Relaxed structures from a DFT study of Ge (Fd-3m); in shear on (001) along [100]

They can include metastable forms, forms that only their symmetry keeps from distorting, and reference structures, such as a clean host or a free molecule. Many lattices were held, and may come from another functional.

The crystal (Ge), relaxed in r2SCAN with its shear strain held at 1.4% and its other strains free:
{"group": "C2/c", "cell": {"a": 5.68, "b": 5.68, "c": 3.989, "beta": 134.59}, "sites": [["Ge", "4e", 0, 0.1259, 0.75]]}

The crystal (Ge), relaxed in r2SCAN with its shear strain held at 3.5% and its other strains free:
{"group": "C2/c", "cell": {"a": 5.678, "b": 5.678, "c": 3.948, "beta": 133.94}, "sites": [["Ge", "4e", 0, 0.1272, 0.75]]}

The crystal (Ge), relaxed in r2SCAN with its shear strain held at 7% and its other strains free:
{"group": "C2/c", "cell": {"a": 5.676, "b": 5.671, "c": 3.887, "beta": 132.76}, "sites": [["Ge", "4e", 0, 0.1294, 0.75]]}

The crystal (Ge), relaxed in r2SCAN with its shear strain held at 10.5% and its other strains free:
{"group": "C2/c", "cell": {"a": 5.67, "b": 5.66, "c": 3.83, "beta": 131.48}, "sites": [["Ge", "4e", 0, 0.1316, 0.75]]}

The crystal (Ge), relaxed in r2SCAN with its shear strain held at 14% and its other strains free:
{"group": "C2/c", "cell": {"a": 5.659, "b": 5.645, "c": 3.775, "beta": 130.1}, "sites": [["Ge", "4e", 0, 0.1344, 0.75]]}

The crystal (Ge), relaxed in r2SCAN with its shear strain held at 17.5% and its other strains free:
{"group": "C2/c", "cell": {"a": 5.65, "b": 5.62, "c": 3.723, "beta": 128.7}, "sites": [["Ge", "4e", 0, 0.1376, 0.75]]}

The crystal (Ge), relaxed in r2SCAN with its shear strain held at 21% and its other strains free:
{"group": "C2/c", "cell": {"a": 5.638, "b": 5.592, "c": 3.672, "beta": 127.24}, "sites": [["Ge", "4e", 0, 0.1411, 0.75]]}

The crystal (Ge), relaxed in r2SCAN with its shear strain held at 28% and its other strains free:
{"group": "C2/c", "cell": {"a": 5.615, "b": 5.564, "c": 3.547, "beta": 124.56}, "sites": [["Ge", "4e", 0, 0.1511, 0.75]]}

The crystal (Ge), relaxed in r2SCAN with its shear strain held at 26.25% and its other strains free:
{"group": "C2/c", "cell": {"a": 5.618, "b": 5.569, "c": 3.582, "beta": 125.16}, "sites": [["Ge", "4e", 0, 0.1482, 0.75]]}

The crystal (Ge), relaxed in r2SCAN with its shear strain held at 24.5% and its other strains free:
{"group": "C2/c", "cell": {"a": 5.623, "b": 5.573, "c": 3.615, "beta": 125.82}, "sites": [["Ge", "4e", 0, 0.1455, 0.75]]}

The crystal (Ge), relaxed in r2SCAN with its shear strain held at 23.57% and its other strains free:
{"group": "C2/c", "cell": {"a": 5.625, "b": 5.579, "c": 3.631, "beta": 126.17}, "sites": [["Ge", "4e", 0, 0.1442, 0.75]]}

The crystal (Ge), relaxed in PBEsol with its shear strain held at 1.4% and its other strains free:
{"group": "C2/c", "cell": {"a": 5.675, "b": 5.675, "c": 3.985, "beta": 134.59}, "sites": [["Ge", "4e", 0, 0.1259, 0.75]]}

The crystal (Ge), relaxed in PBEsol with its shear strain held at 3.5% and its other strains free:
{"group": "C2/c", "cell": {"a": 5.673, "b": 5.674, "c": 3.945, "beta": 133.94}, "sites": [["Ge", "4e", 0, 0.1274, 0.75]]}

The crystal (Ge), relaxed in PBEsol with its shear strain held at 7% and its other strains free:
{"group": "C2/c", "cell": {"a": 5.672, "b": 5.666, "c": 3.884, "beta": 132.77}, "sites": [["Ge", "4e", 0, 0.1297, 0.75]]}

The crystal (Ge), relaxed in PBEsol with its shear strain held at 10.5% and its other strains free:
{"group": "C2/c", "cell": {"a": 5.665, "b": 5.652, "c": 3.826, "beta": 131.49}, "sites": [["Ge", "4e", 0, 0.1325, 0.75]]}

The crystal (Ge), relaxed in PBEsol with its shear strain held at 14% and its other strains free:
{"group": "C2/c", "cell": {"a": 5.653, "b": 5.63, "c": 3.769, "beta": 130.14}, "sites": [["Ge", "4e", 0, 0.1358, 0.75]]}

The crystal (Ge), relaxed in PBEsol with its shear strain held at 17.5% and its other strains free:
{"group": "C2/c", "cell": {"a": 5.642, "b": 5.598, "c": 3.714, "beta": 128.75}, "sites": [["Ge", "4e", 0, 0.1395, 0.75]]}

The crystal (Ge), relaxed in PBEsol with its shear strain held at 24.5% and its other strains free:
{"group": "C2/c", "cell": {"a": 5.624, "b": 5.544, "c": 3.592, "beta": 126.11}, "sites": [["Ge", "4e", 0, 0.149, 0.75]]}

The crystal (Ge), relaxed in PBEsol with its shear strain held at 22.75% and its other strains free:
{"group": "C2/c", "cell": {"a": 5.625, "b": 5.552, "c": 3.625, "beta": 126.7}, "sites": [["Ge", "4e", 0, 0.1462, 0.75]]}

The crystal (Ge), relaxed in PBEsol with its shear strain held at 21% and its other strains free:
{"group": "C2/c", "cell": {"a": 5.631, "b": 5.567, "c": 3.658, "beta": 127.35}, "sites": [["Ge", "4e", 0, 0.1436, 0.75]]}

The crystal (Ge), relaxed in RPBE with its shear strain held at 1.4% and its other strains free:
{"group": "C2/c", "cell": {"a": 5.816, "b": 5.816, "c": 4.084, "beta": 134.59}, "sites": [["Ge", "4e", 0, 0.1258, 0.75]]}

The crystal (Ge), relaxed in RPBE with its shear strain held at 3.5% and its other strains free:
{"group": "C2/c", "cell": {"a": 5.815, "b": 5.815, "c": 4.043, "beta": 133.94}, "sites": [["Ge", "4e", 0, 0.1272, 0.75]]}

The crystal (Ge), relaxed in RPBE with its shear strain held at 7% and its other strains free:
{"group": "C2/c", "cell": {"a": 5.812, "b": 5.811, "c": 3.979, "beta": 132.77}, "sites": [["Ge", "4e", 0, 0.1293, 0.75]]}

The crystal (Ge), relaxed in RPBE with its shear strain held at 10.5% and its other strains free:
{"group": "C2/c", "cell": {"a": 5.804, "b": 5.807, "c": 3.92, "beta": 131.48}, "sites": [["Ge", "4e", 0, 0.1317, 0.75]]}

The crystal (Ge), relaxed in RPBE with its shear strain held at 14% and its other strains free:
{"group": "C2/c", "cell": {"a": 5.793, "b": 5.799, "c": 3.865, "beta": 130.09}, "sites": [["Ge", "4e", 0, 0.1341, 0.75]]}

The crystal (Ge), relaxed in RPBE with its shear strain held at 17.5% and its other strains free:
{"group": "C2/c", "cell": {"a": 5.771, "b": 5.787, "c": 3.81, "beta": 128.59}, "sites": [["Ge", "4e", 0, 0.1367, 0.75]]}

The crystal (Ge), relaxed in RPBE with its shear strain held at 21% and its other strains free:
{"group": "C2/c", "cell": {"a": 5.752, "b": 5.773, "c": 3.755, "beta": 127.1}, "sites": [["Ge", "4e", 0, 0.1402, 0.75]]}

The crystal (Ge), relaxed in RPBE with its shear strain held at 24.5% and its other strains free:
{"group": "C2/c", "cell": {"a": 5.733, "b": 5.762, "c": 3.692, "beta": 125.69}, "sites": [["Ge", "4e", 0, 0.1449, 0.75]]}

The crystal (Ge), relaxed in RPBE with its shear strain held at 28% and its other strains free:
{"group": "C2/c", "cell": {"a": 5.723, "b": 5.764, "c": 3.613, "beta": 124.51}, "sites": [["Ge", "4e", 0, 0.1509, 0.75]]}

The crystal (Ge), relaxed in RPBE with its shear strain held at 22.19% and its other strains free:
{"group": "C2/c", "cell": {"a": 5.745, "b": 5.768, "c": 3.734, "beta": 126.61}, "sites": [["Ge", "4e", 0, 0.1418, 0.75]]}
